Crystal record: Mg2Au4Se3S5 (P1)

Mg2Au4Se3S5 was modelled from MgAu2O4 (I41/a; itself a constructed crystal) by replacing O by Se, then replacing 62.5% of the Se by S in an ordered pattern.

HSE06: hybrid DFT (our DFT code), gave the structure
r2SCAN: meta-GGA DFT (our DFT code), relaxed for itself
PET-OMat-S: machine-learned potential, relaxed for itself

Computing times, on virtual CPUs of a shared AMD EPYC server
Method | k-points | One run
HSE06 (our DFT code) | 3×3×3 | 2.2 min on 2 CPUs
r2SCAN (our DFT code) | 5×5×5 | 3.5 min on 2 CPUs
r2SCAN+rVV10 (VASP) | 5×5×5 | not given
PBEsol0 (our DFT code) | 3×3×3 | 2.8 min on 2 CPUs
PET-OMat-S | n/a | under 1 s on 1 CPU
One run is the wall time to compute the 14-atom cell from scratch, at fixed geometry with those k-points, plus any analysis of its bands, orbitals and charges, which differs between methods. Semilocal runs correct the energies, forces and stresses of HSE06 (our DFT code) and PBEsol0 (our DFT code) for a coarse k-mesh, and a single run's time leaves them out.

The formation energy's elemental references include the S8 molecule. The HSE06 k-mesh is coarse, which can put its gap about 0.05 eV off.

Triclinic, P1 (No. 1), with a = 6.820 Å, b = 6.832 Å, c = 7.730 Å, α = 115.2°, β = 115.5°, γ = 90.5°
S (0.762, 0.286, 0.905), (0.377, 0.235, 0.087), (0.147, 0.621, 0.905), (0.590, 0.627, 0.581), (0.028, 0.387, 0.404)
Se (0.985, 0.955, 0.594), (0.375, 0.013, 0.401), (0.706, 0.853, 0.085)
Mg (0.784, 0.299, 0.562), (0.013, 0.011, 0.009)
Au (0.872, 0.611, 0.242), (0.380, 0.124, 0.753), (0.369, 0.613, 0.238), (0.364, 0.613, 0.735)

Band gap (eV): HSE06 gives 1.13, r2SCAN gives 0.70
Formation energy (eV/atom): HSE06 gives −0.405, r2SCAN gives −0.489, PET-OMat-S gives −0.378
Volume per atom (Å³): HSE06 gives 20.42, r2SCAN gives 20.55, PET-OMat-S gives 20.98
Bulk modulus (GPa): PET-OMat-S gives 53

In HSE06 the gap is indirect. The hybrid PBEsol0 in our DFT code disagrees on the band gap, giving 1.83 eV. Local-orbital WC in the program SIESTA disagrees on the band gap, giving 0.31 eV.

At 0 K, HSE06 finds no imaginary vibration at the zone centre. Its HSE06 energy of mixing from MgAu2Se4 and MgAu2S4 in the I41/a structure is +4 meV/atom.